Relaxed crystal structures

Cu4HfO4 (P-3m1), relaxed in r2SCAN:
{"group": "P-3m1", "cell": {"a": 3.24, "c": 12.958}, "sites": [["Cu", "2d", "1/3", "2/3", 0.2869], ["Cu", "2d", "1/3", "2/3", 0.5609], ["Hf", "1a", 0, 0, 0], ["O", "2d", "1/3", "2/3", 0.0735], ["O", "2d", "1/3", "2/3", 0.714]]}

Cu4HfO4 (P2/c), relaxed in r2SCAN:
{"group": "P2/c", "cell": {"a": 5.88, "b": 7.036, "c": 5.671, "beta": 103.7}, "sites": [["Hf", "2e", 0, 0.1084, 0.25], ["O", "4g", 0.1876, 0.0888, 0.982], ["O", "4g", 0.2358, 0.3282, 0.4175], ["Cu", "4g", 0.2585, 0.5147, 0.186], ["Cu", "4g", 0.5379, 0.2201, 0.5014]]}

Cu4HfO4 (Immm), relaxed in r2SCAN:
{"group": "Immm", "cell": {"a": 9.051, "b": 8.146, "c": 3.258}, "sites": [["Hf", "2a", 0, 0, 0], ["O", "4e", 0.2227, 0, 0], ["O", "4h", 0, 0.1693, 0.5], ["Cu", "8n", 0.3524, 0.1691, 0]]}

Cu4HfO4 (P4122), relaxed in r2SCAN:
{"group": "P4_122", "cell": {"a": 7.042, "c": 9.205}, "sites": [["Hf", "4a", 0, 0.2268, 0], ["O", "8d", 0.9716, 0.2094, 0.2249], ["O", "8d", 0.7904, 0.4439, 0.9669], ["Cu", "8d", 0.656, 0.603, 0.0919], ["Cu", "8d", 0.1019, 0.3629, 0.3517]]}

Cu4HfO4 (P21), relaxed in r2SCAN:
{"group": "P2_1", "cell": {"a": 5.345, "b": 5.33, "c": 30.43, "beta": 92.91}, "sites": [["Hf", "2a", 0.7214, 0.5677, 0.0061], ["Hf", "2a", 0.2045, 0.4779, 0.0778], ["Hf", "2a", 0.647, 0.97, 0.0916], ["Hf", "2a", 0.1515, 0.04, 0.1568], ["O", "2a", 0.045, 0.3421, 0.0179], ["O", "2a", 0.4298, 0.7713, 0.0359], ["O", "2a", 0.4937, 0.2586, 0.0484], ["O", "2a", 0.8795, 0.7031, 0.0664], ["O", "2a", -0.0403, 0.2182, 0.104], ["O", "2a", 0.3327, 0.7898, 0.1169], ["O", "2a", 0.418, 0.2813, 0.1333], ["O", "2a", 0.8253, 0.8477, 0.1507], ["O", "2a", 0.9754, 0.2525, 0.2071], ["O", "2a", 0.364, 0.8425, 0.2087], ["O", "2a", 0.4908, 0.3072, 0.2912], ["O", "2a", 0.8953, 0.7828, 0.2922], ["O", "2a", 0.4428, 0.8058, 0.3744], ["O", "2a", 0.9872, 0.284, 0.3751], ["O", "2a", 0.5097, 0.3032, 0.4584], ["O", "2a", 0.9685, 0.7893, 0.4581], ["Cu", "2a", 0.8885, 0.5603, 0.1818], ["Cu", "2a", 0.4258, 0.5285, 0.1787], ["Cu", "2a", 0.2172, 0.3045, 0.2521], ["Cu", "2a", 0.7186, 0.2901, 0.2464], ["Cu", "2a", 0.1541, 0.7976, 0.2549], ["Cu", "2a", 0.6377, 0.7995, 0.2484], ["Cu", "2a", 0.454, 0.0543, 0.332], ["Cu", "2a", 0.4545, 0.5547, 0.3329], ["Cu", "2a", 0.9506, 0.0337, 0.3334], ["Cu", "2a", 0.9521, 0.5354, 0.3338], ["Cu", "2a", 0.2449, 0.2954, 0.4175], ["Cu", "2a", 0.7446, 0.2953, 0.416], ["Cu", "2a", 0.2098, 0.7956, 0.417], ["Cu", "2a", 0.7095, 0.796, 0.4154], ["Cu", "2a", 0.5, 0.0521, 0.4998], ["Cu", "2a", -0.0002, 0.0407, 0.4997]]}

Cu4Hf3O8 (R-3m), no spin, relaxed in r2SCAN:
{"group": "R-3m", "cell": {"a": 6.487, "c": 17.177}, "sites": [["Hf", "9d", 0.5, 0, 0.5], ["Cu", "3a", 0, 0, 0], ["Cu", "9e", 0.5, 0, 0], ["O", "6c", 0, 0, 0.1055], ["O", "18h", 0.5178, 0.4822, 0.1055]]}

HfO2 (P-3m1), no spin, relaxed in r2SCAN:
{"group": "P-3m1", "cell": {"a": 3.233, "c": 4.826}, "sites": [["Hf", "1a", 0, 0, 0], ["O", "2d", "1/3", "2/3", 0.1988]]}

Cu4HfO4 (Pcca), relaxed in r2SCAN:
{"group": "Pcca", "cell": {"a": 11.384, "b": 7.026, "c": 5.721}, "sites": [["Hf", "4c", 0, 0.1071, 0.25], ["O", "8f", 0.0942, 0.0873, 0.9384], ["O", "8f", 0.1197, 0.3296, 0.3423], ["Cu", "8f", 0.1287, 0.5131, 0.1037], ["Cu", "8f", 0.2306, 0.2195, 0.8792]]}

Cu4HfO4 (I41/a), relaxed in r2SCAN:
{"group": "I4_1/a", "origin": 1, "cell": {"a": 5.353, "c": 30.111}, "sites": [["Hf", "8e", 0, 0.5, 0.0242], ["O", "16f", 0.2691, 0.7766, 0.0153], ["O", "16f", 0.1848, 0.3251, 0.082], ["Cu", "16f", 0.2374, 0.5531, 0.1291], ["Cu", "16f", 0.4904, 0.7537, 0.0623]]}

Cu4HfO4 (P4/mmm), relaxed in r2SCAN:
{"group": "P4/mmm", "cell": {"a": 6.115, "c": 2.878}, "sites": [["Cu", "4l", 0.2991, 0, 0], ["Hf", "1d", 0.5, 0.5, 0.5], ["O", "4j", 0.3025, 0.3025, 0]]}

Cu4HfO4 (P-1), relaxed in r2SCAN:
{"group": "P-1", "cell": {"a": 5.818, "b": 5.873, "c": 22.391, "alpha": 90.3, "beta": 85.82, "gamma": 119.83}, "sites": [["Hf", "2i", 0.3046, 0.9774, 0.0961], ["Hf", "2i", 0.6274, 0.65, 0.0644], ["Hf", "2i", 0.9651, 0.3182, 0.0639], ["O", "2i", 0.6196, 0.9883, 0.0478], ["O", "2i", 1.0159, 0.6938, 0.0341], ["O", "2i", 0.3218, 0.2995, 0.0315], ["O", "2i", 0.9535, 1.0106, 0.1198], ["O", "2i", 0.2766, 0.598, 0.1104], ["O", "2i", 0.6481, 0.353, 0.1123], ["O", "2i", 0.2919, 0.917, 0.1875], ["O", "2i", 0.5991, 0.5631, 0.2508], ["O", "2i", 0.914, 0.209, 0.2853], ["O", "2i", 0.2203, 0.8609, 0.3567], ["O", "2i", 0.5324, 0.5158, 0.4143], ["O", "2i", 0.8406, 0.1694, 0.4777], ["Cu", "2i", 0.9323, 0.1272, 0.2021], ["Cu", "2i", 0.4347, 0.2277, 0.2261], ["Cu", "2i", 0.9562, 0.7177, 0.2272], ["Cu", "2i", 0.4357, 0.7357, 0.2226], ["Cu", "2i", 0.5626, 0.5365, 0.3326], ["Cu", "2i", 0.0688, 0.5334, 0.3215], ["Cu", "2i", 0.5704, 0.0388, 0.3228], ["Cu", "2i", 0.0661, 0.0395, 0.3235], ["Cu", "2i", 0.1895, 0.8447, 0.4393], ["Cu", "2i", 0.688, 0.8448, 0.445], ["Cu", "2i", 0.1847, 0.3417, 0.4449], ["Cu", "2i", 0.6878, 0.3417, 0.445]]}

Cu4HfO4 (Pcca), relaxed in r2SCAN+rVV10:
{"group": "Pcca", "cell": {"a": 11.346, "b": 7.004, "c": 5.697}, "sites": [["Hf", "4c", 0, 0.1071, 0.25], ["O", "8f", 0.0945, 0.088, 0.938], ["O", "8f", 0.1189, 0.3295, 0.3455], ["Cu", "8f", 0.128, 0.5138, 0.1076], ["Cu", "8f", 0.2312, 0.2199, 0.8805]]}

Cu4HfO4 (P21/c), relaxed in r2SCAN:
{"group": "P2_1/c", "cell": {"a": 26.18, "b": 5.849, "c": 6.051, "beta": 92.11}, "sites": [["Cu", "4e", 0, 0.2472, 0.25], ["Cu", "4e", 0.0821, 0.5005, 0.012], ["Cu", "4e", 0.0823, 0.5006, 0.5129], ["Cu", "4e", 0.1653, 0.7455, 0.2778], ["Cu", "4e", 0.1657, 0.2417, 0.2774], ["Cu", "4e", 0.2413, 0.4999, 0.0137], ["Cu", "4e", 0.2462, 0.499, 0.5471], ["Cu", "4e", 0.3109, 0.6959, 0.2687], ["Hf", "4e", 0.3632, 0.1445, 0.396], ["Hf", "4e", 0.4541, 0.6362, 0.6291], ["O", "4e", 0.0425, 0.0029, 0.7564], ["O", "4e", 0.1222, 0.5054, 0.7691], ["O", "4e", 0.2073, 0.0062, 0.7821], ["O", "4e", 0.2911, 0.5022, 0.7944], ["O", "4e", 0.3364, 0.0853, 0.7073], ["O", "4e", 0.3993, 0.1121, 0.0846], ["O", "4e", 0.4163, 0.6222, 0.9343], ["O", "4e", 0.4905, 0.615, 0.3199]]}
